Relaxed structures: amorphous Sb22Ge10Sn10Se58

A learned potential made each cell by melting and quenching, and DFT then relaxed it at 0 K.

A cell of the glass, with its volume free (10 Ge, 22 Sb, 58 Se and 10 Sn atoms), relaxed in r2SCAN+rVV10:
100
Lattice="14.3706 0 0 0 14.3706 0 0 0 14.3706" pbc="T T T"
Se 13.996 7.19 0.099
Se 10.271 7.953 0.482
Se 4.006 5.889 0.793
Ge 4.252 9.948 0.833
Se 1.929 10.498 0.796
Se 1.915 14.357 0.795
Sb 12.445 9.227 0.878
Sn 8.323 9.933 0.947
Se 10.361 11.727 0.87
Se 7.967 0.28 1.006
Se 0.471 3.642 1.01
Se 7.775 4.214 1.118
Se 12.207 0.485 1.282
Se 5.168 12.041 1.514
Ge 13.846 5.638 1.846
Se 4.872 2.045 2.031
Sn 10.025 1.904 2.094
Sb 2.667 12.481 2.367
Se 11.638 5.175 2.479
Se 4.868 8.412 2.566
Sb 14.321 1.758 2.772
Sn 12.01 12.629 2.826
Sb 6.16 4.011 3.112
Se 12.132 9.107 3.543
Se 0.876 6.316 3.687
Se 8.615 6.544 3.69
Se 8.311 10.339 3.653
Sn 7.734 13.05 4.075
Sb 12.207 3.191 4.204
Sb 5.779 10.147 4.279
Se 10.204 14.028 4.251
Se 1.714 9.826 4.532
Se 7.692 2.271 4.592
Se 1.774 2.927 4.578
Ge 10.901 7.017 4.73
Se 4.393 0.055 5.008
Sb 14.148 8.266 5.091
Se 0.548 13.606 5.475
Ge 7.909 7.271 5.821
Sb 14.344 4.272 5.938
Ge 5.779 1.715 5.964
Se 5.762 8.181 6.013
Sb 9.717 4.073 6.076
Sn 12.213 0.694 6.213
Se 4.569 3.731 6.247
Se 9.758 8.565 6.485
Sn 2.223 1.113 6.619
Sb 1.836 11.582 6.564
Se 7.747 11.949 6.644
Se 7.742 5.391 7.373
Sb 5.382 12.846 7.425
Se 9.917 1.946 7.573
Se 11.631 5.416 7.58
Se 11.847 12.967 7.716
Se 13.935 2.317 7.803
Se 14.141 10.548 7.811
Se 6.33 0.828 8.11
Se 0.626 6.929 8.619
Se 3.453 9.602 8.746
Sb 5.093 4.024 8.772
Se 4.577 6.558 8.782
Sn 9.356 13.069 8.769
Sn 9.761 6.773 9.097
Ge 1.196 9.178 9.144
Se 2.691 13.296 9.23
Sb 11.672 3.232 9.321
Se 2.509 3.624 9.302
Sn 7.739 9.102 9.347
Se 10.077 10.43 9.449
Ge 2.491 5.96 9.74
Sb 14.159 13.966 9.681
Se 6.173 11.852 9.863
Se 9.444 4.502 10.607
Se 11.845 0.646 10.825
Se 11.893 7.572 10.886
Sb 3.55 1.173 11.009
Sn 3.447 11.309 10.965
Sb 13.172 11.576 11.1
Se 8.016 0.922 11.414
Se 0.761 9.81 11.411
Se 13.263 4.327 11.626
Ge 6.652 13.409 11.63
Se 1.059 0.793 11.787
Se 8.192 8.242 11.871
Se 2.18 6.472 12.01
Sb 10.44 9.511 11.978
Se 6.059 5.495 12.135
Sb 11.054 5.477 12.46
Ge 3.869 5.069 12.936
Se 7.979 11.898 12.864
Se 4.685 13.934 12.861
Sb 12.736 2.032 12.967
Se 4.964 9.104 13.147
Ge 1.538 12.906 13.141
Se 3.382 2.8 13.221
Sb 9.536 13.963 13.376
Se 13.494 12.497 13.463
Se 10.35 2.775 13.666
Sb 6.385 2.23 14.272
Sb 6.219 7.027 14.281

A cell of the glass, with its volume free (10 Ge, 22 Sb, 58 Se and 10 Sn atoms), relaxed in r2SCAN+rVV10:
100
Lattice="14.4625 0 0 0 14.4625 0 0 0 14.4625" pbc="T T T"
Ge 0.838 10.774 0.009
Sb 6.295 8.915 0.054
Sn 2.444 5.958 0.245
Sb 0.52 13.467 0.263
Se 2.298 3.157 0.404
Se 8.647 8.215 1.041
Se 13.619 9.397 1.023
Se 3.032 13.766 1.02
Se 2.75 9.858 1.073
Ge 0.09 3.394 1.151
Se 10.276 11.752 1.297
Se 13.933 5.575 1.732
Se 6.453 10.988 1.66
Se 5.012 7.344 1.768
Sn 6.26 0.508 1.86
Sb 11.312 5.179 1.995
Se 7.977 4.896 2.15
Se 9.036 1.142 2.263
Ge 8.674 10.278 2.274
Se 13.8 1.844 2.75
Sb 3.21 11.834 2.777
Sb 4.474 4.365 2.959
Se 11.287 7.555 2.975
Se 0.69 12.343 3.324
Sb 1.84 1.773 3.733
Sb 1.43 8.004 3.707
Se 5.22 2.058 3.873
Sb 9.462 13.673 4.047
Sb 8.373 3.035 4.087
Se 2.129 4.317 4.116
Sn 8.815 7.3 4.126
Sb 5.666 8.15 4.102
Se 6.949 13.02 4.171
Sb 14.023 10.24 4.353
Se 9.137 10.022 4.545
Se 10.449 4.394 4.787
Se 3.363 9.3 4.788
Se 5.245 5.761 5.088
Sb 12.99 6.43 5.798
Se 9.318 0.819 6.119
Sn 3.399 13.942 6.06
Se 1 7.141 6.177
Se 1.384 1.443 6.263
Se 11.76 12.305 6.373
Se 0.805 10.709 6.646
Se 5.019 11.183 6.68
Ge 11.577 2.966 6.876
Se 8.358 6.9 6.924
Sb 7.07 12.845 6.909
Se 5.763 0.601 7.025
Se 11.962 8.584 6.97
Sb 7.691 4.41 7.073
Sb 14.232 13.03 7.319
Ge 10.828 14.061 7.637
Se 4.27 3.429 7.791
Se 13.03 4.87 7.848
Sb 1.808 4.233 7.862
Sb 4.759 7.267 8.142
Se 9.684 3.519 8.564
Se 2.432 13.52 8.588
Se 12.384 0.997 8.694
Se 8.954 9.531 8.741
Sn 13.91 8.956 8.907
Sb 10.4 7.229 8.988
Sb 3.91 11.319 9.014
Sb 5.947 4.945 9.348
Se 9.241 13.462 9.278
Se 2.559 6.455 9.382
Se 13.18 11.74 9.469
Sn 4.644 0.813 9.617
Se 5.967 12.635 9.926
Se 1.017 2.649 10.008
Se 5.257 8.762 10.292
Sn 9.875 1.368 10.497
Se 7.091 2.113 10.643
Ge 7.604 8.683 10.577
Sn 10.416 10.878 10.743
Se 12.024 4.375 10.752
Se 8.312 6.463 10.808
Se 11.932 8.497 10.887
Sn 3.402 4.623 11.434
Ge 14.252 3.96 11.54
Ge 14.169 11.984 11.64
Se 0.895 13.951 12.112
Se 0.937 5.872 12.247
Se 1.013 10.085 12.164
Se 8.126 10.212 12.282
Se 4.196 0.253 12.512
Ge 6.387 1.075 12.641
Sn 5.551 12.281 12.681
Ge 11.369 4.113 13.022
Se 12.312 12.312 13.139
Se 4.601 6.18 13.189
Se 7.765 13.747 13.263
Se 13.343 2.685 13.511
Se 9.684 2.609 13.697
Se 10.929 6.183 13.955
Sb 7.884 4.485 14.054
Sb 11.446 10.023 14.172
Se 6 2.679 14.403

A cell of the glass, with its volume free (10 Ge, 22 Sb, 58 Se and 10 Sn atoms), relaxed in r2SCAN+rVV10:
100
Lattice="14.3533 0 0 0 14.3533 0 0 0 14.3533" pbc="T T T"
Se 11.646 0.628 0.253
Ge 5.762 1.962 0.286
Ge 8.616 11.948 0.267
Se 1.408 0.109 0.492
Se 2.871 5.887 0.725
Se 12.999 7.074 0.728
Sn 2.078 3.316 0.823
Sn 0.968 8.944 0.928
Se 3.175 11.157 0.876
Sb 7.108 8.025 1.032
Sb 10.723 8.28 1.086
Se 6.423 5.472 1.355
Se 7.949 1.754 1.46
Se 10.56 11.887 1.6
Se 6.716 11.619 1.657
Sb 3.553 13.643 1.717
Se 4.384 2.456 2.159
Sn 8.898 4.596 2.155
Se 11.851 3.522 2.311
Se 13.732 10.684 2.35
Sb 14.156 2.276 2.884
Sb 4.23 5.711 2.89
Se 4.469 8.288 3.267
Se 10.162 7.111 3.43
Sb 10.519 0.949 3.9
Sb 12.454 5.865 3.864
Sb 1.273 11.187 4.048
Se 8.263 10.1 4.319
Sb 1.508 8.257 4.436
Se 1.071 4.009 4.498
Se 7.809 4.206 4.53
Se 12.962 0.795 4.725
Se 4.568 11.641 4.908
Se 2.058 0.355 4.986
Sb 12.07 10.366 4.99
Sb 7.2 12.364 5.195
Ge 9.636 3.059 5.421
Se 13.344 8.071 5.516
Sb 3.403 2.57 5.564
Se 10.084 13.382 5.642
Sn 5.181 8.334 5.942
Se 11.442 4.657 6.013
Se 14.052 11.595 6.076
Ge 3.685 13.418 6.188
Se 5.032 5.537 6.259
Ge 8.804 9.676 6.601
Se 2.539 8.621 6.771
Se 5.337 0.621 6.896
Sn 13.949 3.267 6.85
Se 8.389 7.371 7.066
Se 10.978 10.25 7.381
Se 8.805 2.378 7.504
Se 7.36 11.291 7.585
Sb 10.811 0.605 7.691
Se 2.478 2.998 7.942
Sb 3.013 5.749 7.896
Se 14.27 5.754 8.047
Se 2.488 12.659 8.101
Sb 12.052 7.31 8.627
Sb 6.326 4.123 8.921
Se 12.808 13.086 8.911
Sb 4.323 10.862 9.054
Ge 0.171 0.527 9.334
Sn 4.079 0.4 9.545
Ge 8.159 7.522 9.452
Se 12.76 2.434 9.589
Se 13.64 9.191 9.646
Se 9.344 14.006 9.592
Sn 1.848 8.12 9.955
Se 4.497 5.58 10.104
Se 8.245 5.299 10.248
Se 6.406 8.838 10.298
Se 10.047 8.56 10.395
Se 5.631 12.673 10.379
Sb 14.273 4.6 10.684
Sn 8.304 10.836 10.65
Se 6.325 2.132 10.767
Ge 11.376 13.602 10.779
Se 11.926 5.724 10.851
Se 2.769 10.361 11.064
Se 0.155 14.305 11.784
Se 11.322 11.577 12.037
Sn 12.279 1.48 12.085
Se 0.925 6.904 12.243
Sb 13.088 8.353 12.178
Se 9.811 2.819 12.394
Ge 2.56 0.22 12.616
Se 2.831 2.851 12.555
Sb 5.301 3.719 12.559
Se 8.375 13.661 12.938
Se 13.734 3.434 13.213
Se 0.118 10.361 13.164
Se 8.344 10.014 13.32
Sb 5.354 10.883 13.774
Se 5.086 8.277 13.862
Se 5.046 14.131 13.95
Ge 9.387 1.148 13.993
Sn 11.489 4.732 14.016
Se 9.129 6.775 13.99
Sb 12.598 12.335 14.223

A cell of the glass, with its volume free (10 Ge, 22 Sb, 58 Se and 10 Sn atoms), relaxed in r2SCAN+rVV10:
100
Lattice="14.4394 0 0 0 14.4394 0 0 0 14.4394" pbc="T T T"
Ge 13.33 9.762 0.102
Ge 4.361 0.387 0.246
Se 0.32 11.653 0.447
Se 13.765 1.005 0.766
Sn 12.022 6.126 0.82
Se 1.901 8.012 0.836
Sb 2.746 10.579 0.817
Se 10.654 3.301 1.058
Se 5.28 12.807 1.058
Sn 7.171 2.99 1.157
Se 14.375 4.631 1.183
Se 4.291 2.218 1.84
Se 8.099 0.575 1.863
Sn 3.047 5.788 1.948
Se 5.674 6.702 2.031
Se 9.304 7.902 2.013
Se 13.235 8.422 2.08
Ge 12.937 2.883 2.392
Sb 10.988 9.852 2.604
Se 11.486 13.509 2.904
Sn 6.828 9.055 2.971
Se 2.168 13.651 3.134
Sb 9.65 1.919 3.428
Se 12.141 5.549 3.474
Se 7.907 3.903 3.598
Ge 3.168 1.246 3.8
Se 8.606 11.37 4.055
Se 1.277 2.539 4.447
Sb 9.862 6.447 4.365
Sb 0.58 10.785 4.425
Se 4.535 10.902 4.367
Sn 6.395 13.339 4.434
Ge 10.157 13.09 4.793
Sb 13.572 13.311 4.795
Se 4.674 4.738 4.999
Sb 1.908 4.974 5.145
Se 11.148 8.585 5.321
Ge 2.613 12.418 5.352
Se 7.269 7.943 5.477
Se 8.718 0.365 5.659
Se 4.523 0.833 5.68
Se 12.297 1.893 5.719
Sn 6.383 2.802 6.028
Se 3.267 7.94 6.135
Sn 13.428 4.192 6.33
Sb 9.001 9.713 6.283
Se 11.681 12.408 6.462
Se 14.167 9.656 6.622
Se 10.913 5.101 6.773
Sb 5.109 10.02 6.762
Se 5.968 12.682 7.116
Se 0.679 14.232 7.204
Sb 4.66 5.833 7.499
Se 2.188 5.026 7.87
Sb 12.835 1.072 8.146
Sb 1.675 8.806 8.055
Se 3.156 10.93 8.272
Sb 8.236 12.772 8.353
Ge 2.776 2.524 8.506
Se 5.262 3.251 8.563
Se 13.967 3.31 8.774
Ge 11.073 6.281 8.822
Se 9.747 8.298 8.765
Se 10.164 2.545 8.93
Se 13.239 7.101 9.438
Sn 1.275 13.32 9.528
Se 7.198 0.35 9.598
Se 7.861 5.344 9.616
Se 3.769 13.925 9.916
Se 7.447 11 10.131
Se 4.626 6.784 10.416
Se 0.292 11.149 10.381
Ge 9.257 1.017 10.514
Se 10.734 13.545 10.496
Sb 10.184 4.523 10.711
Sb 12.052 8.885 10.936
Se 2.655 3.115 10.974
Sb 8.046 7.665 10.976
Se 14.433 0.412 11.159
Sb 5.728 4.602 11.186
Ge 3.489 1.032 11.688
Sb 9.511 11.529 11.749
Se 10.326 7.366 12.244
Sn 13.406 12.609 12.204
Se 12.583 3.273 12.347
Se 8.883 2.202 12.51
Se 5.628 1.139 12.801
Se 13.907 8.311 12.759
Se 3.35 10.512 12.801
Sb 3.05 7.437 12.852
Sb 5.938 11.921 13.041
Se 7.315 5.949 13.093
Se 8.425 12.932 13.547
Se 2.288 0.102 13.551
Sb 11.241 1.498 13.708
Sb 0.386 2.83 13.689
Se 3.331 4.945 13.897
Sn 5.63 7.668 14.047
Se 7.144 9.791 14.046
Se 11.204 10.732 14.437

A cell of the glass, with its volume free (10 Ge, 22 Sb, 58 Se and 10 Sn atoms), relaxed in r2SCAN+rVV10:
100
Lattice="14.2851 0 0 0 14.2851 0 0 0 14.2851" pbc="T T T"
Sn 0.163 5.168 0.398
Sb 3.907 9.616 0.384
Se 3.584 1.027 0.455
Se 0.116 13.253 0.601
Se 6.09 10.919 0.804
Se 10.778 1.014 0.856
Se 2.924 5.297 0.914
Sb 8.756 5.897 0.864
Se 0.12 2.583 1.471
Se 7.915 3.511 1.544
Sb 12.401 11.016 1.529
Se 6.38 6.839 1.739
Sn 2.792 13.024 1.684
Se 11.4 4.718 2.171
Ge 10.09 2.827 2.33
Se 10.948 8.9 2.392
Sb 2.526 2.505 2.526
Se 0.316 10.313 2.815
Se 9.084 12.261 3.036
Se 12.691 13.703 3.218
Se 6.068 0.578 3.3
Sn 8.2 9.681 3.3
Se 14.082 6.293 3.35
Ge 2.262 5.751 3.652
Se 1.958 0.218 3.804
Ge 6.667 5.943 3.922
Se 5.166 4.086 4.061
Ge 7.238 13.028 4.236
Sb 13.289 3.929 4.295
Se 9.698 1.971 4.475
Se 8.926 5.554 4.531
Sb 0.065 12.236 4.559
Se 5.839 11.109 4.662
Ge 11.513 8.54 4.817
Se 2.872 7.899 4.93
Se 1.587 3.788 5.212
Sb 10.983 13.985 5.297
Sb 6.44 2.158 5.361
Se 12.084 10.997 5.545
Sn 0.275 8.137 5.562
Se 6.085 7.476 5.671
Se 9.327 9.349 5.953
Se 13.088 1.323 6.113
Sb 3.56 13.33 6.211
Se 11.93 4.93 6.448
Se 7.824 13.561 6.486
Se 4.18 1.567 6.632
Sb 8.447 6.961 6.692
Sb 3.446 6.103 7.103
Sb 6.794 11.231 7.179
Se 1.253 10.259 7.356
Ge 11.939 2.837 7.529
Se 1.268 13.717 7.545
Se 0.844 6.326 7.645
Se 9.846 1.691 7.978
Sb 13.102 10.992 8.008
Sn 1.479 2.502 8.14
Se 4.629 12.101 8.31
Sb 11.398 13.691 8.502
Se 6.981 4.318 8.555
Se 4.406 8.021 8.662
Se 12.519 8.591 8.72
Ge 0.745 8.376 9.071
Se 9.722 11.824 9.128
Se 3.108 4.458 9.399
Sb 5.039 2.635 9.485
Se 13.208 2.731 9.59
Se 10.376 5.285 9.612
Se 7.053 0.375 9.935
Sb 2.147 12.937 9.893
Sn 8.698 2.871 10.234
Se 8.086 8.227 10.192
Sn 5.954 6.389 10.314
Se 2.522 1.137 10.498
Sb 12.757 5.021 10.914
Sn 3.016 9.212 10.865
Se 13.988 12.586 11.007
Ge 9.428 6.666 11.336
Se 6.506 11.29 11.269
Sb 8.702 12.815 11.462
Se 10.825 0.612 11.692
Sn 11.504 10.019 11.72
Sb 5.508 0.332 12.109
Se 5.508 2.946 12.122
Se 1.447 7.436 12.187
Se 1.007 3.912 12.294
Sb 3.128 5.491 12.564
Se 7.906 5.39 12.676
Se 11.15 7.48 12.7
Se 4.934 8.203 12.732
Se 2.949 11.514 12.997
Se 11.666 4.022 13.052
Sb 7.436 9.664 13.058
Ge 0.541 11.74 13.112
Ge 12.474 1.657 13.239
Sn 1.178 1.294 13.255
Sb 9.06 1.917 13.285
Se 9.742 11.188 13.503
Se 13.598 9.733 13.694
Se 7.411 14.234 13.872

A cell of the glass, with its volume free (10 Ge, 22 Sb, 58 Se and 10 Sn atoms), relaxed in r2SCAN+rVV10:
100
Lattice="14.4132 0 0 0 14.4132 0 0 0 14.4132" pbc="T T T"
Se 13.612 4.842 0.016
Sb 8.597 4.315 0.085
Se 7.438 1.248 0.222
Se 9.892 6.63 0.221
Sn 4.253 8.509 0.228
Sb 1.02 13.902 0.182
Se 12.733 13.623 0.441
Se 6.574 10.731 0.513
Se 0.702 10.539 0.98
Sb 1.359 3.867 1.083
Se 3.95 2.261 1.451
Se 10.448 3.201 1.547
Sb 12.598 10.994 1.666
Sb 8.191 13.429 1.674
Sb 0.573 7.664 1.865
Ge 6.267 2.257 1.996
Se 7.049 4.512 2.208
Se 0.441 1.606 2.284
Sn 11.675 5.678 2.803
Sn 4.286 10.174 2.851
Se 10.194 0.23 2.955
Se 9.395 10.971 2.995
Ge 2.667 1.156 3.192
Se 6.013 8.058 3.156
Se 12.875 8.522 3.188
Se 0.883 5.303 3.273
Se 2.851 13.302 3.414
Sb 3.843 6.167 3.59
Se 9.392 6.979 3.673
Se 2.338 8.378 3.653
Se 13.119 12.306 3.85
Se 6.371 1.177 4.088
Sb 8.658 2.345 4.547
Sb 10.59 12.625 4.591
Se 2.836 2.211 5.305
Se 11.478 4.34 5.269
Ge 0.307 2.865 5.478
Sb 9.252 9.313 5.513
Ge 9.662 5.769 5.683
Sb 6.37 8.151 5.779
Sb 13.294 9.566 5.803
Se 1.097 10.973 5.762
Se 7.625 4.523 5.932
Se 4.876 10.344 5.851
Se 4.105 6.204 6.05
Se 14.264 7.134 6.134
Sn 2.727 13.898 6.297
Se 13.877 0.635 6.38
Se 8.751 0.875 6.711
Se 5.349 13.766 6.896
Sb 2.673 9.363 7.051
Se 8.409 11.365 7.232
Se 9.614 7.347 7.469
Se 5.087 3.095 7.826
Se 0.621 3.764 7.853
Se 12.092 12.833 7.898
Sb 10.221 2.649 7.967
Ge 0.239 1.515 8.426
Ge 13.973 7.281 8.454
Sn 6.96 4.991 8.61
Sn 5.702 11.559 8.647
Sn 6.502 0.942 8.842
Se 13.47 9.556 8.877
Ge 11.288 0.387 9.016
Se 2.385 0.675 9.011
Se 12.122 5.849 9.07
Se 5.793 8.611 9.144
Se 2.869 10.97 9.113
Sb 10.177 11.495 9.112
Se 8.496 3.101 9.848
Sb 3.375 3.227 9.796
Se 1.261 6.613 9.939
Se 13.194 1.155 10.307
Sn 11.306 8.475 10.29
Ge 3.605 8.801 10.318
Se 9.527 13.754 10.296
Se 4.803 5.539 10.782
Sb 13.745 5.121 11.029
Sn 7.375 7.389 10.995
Se 6.104 12.909 11.282
Se 4.976 2.049 11.545
Se 8.193 9.973 11.522
Sb 3.482 14.364 11.881
Se 10.941 3.711 12.119
Se 0.674 12.515 12.099
Ge 10.429 6.185 12.278
Sb 12.478 12.928 12.329
Se 12.785 7.201 12.353
Se 3.662 10.158 12.592
Se 12.029 10.372 12.614
Sn 0.408 9.873 12.721
Se 1.409 1.499 12.988
Ge 5.32 11.828 13.196
Sb 4.797 5.069 13.295
Se 6.348 7.193 13.666
Se 9.37 12.863 13.793
Se 2.624 6.44 13.893
Sb 9.053 10.267 13.921
Sb 12.261 2.699 14.099
Se 4.203 13.582 14.331
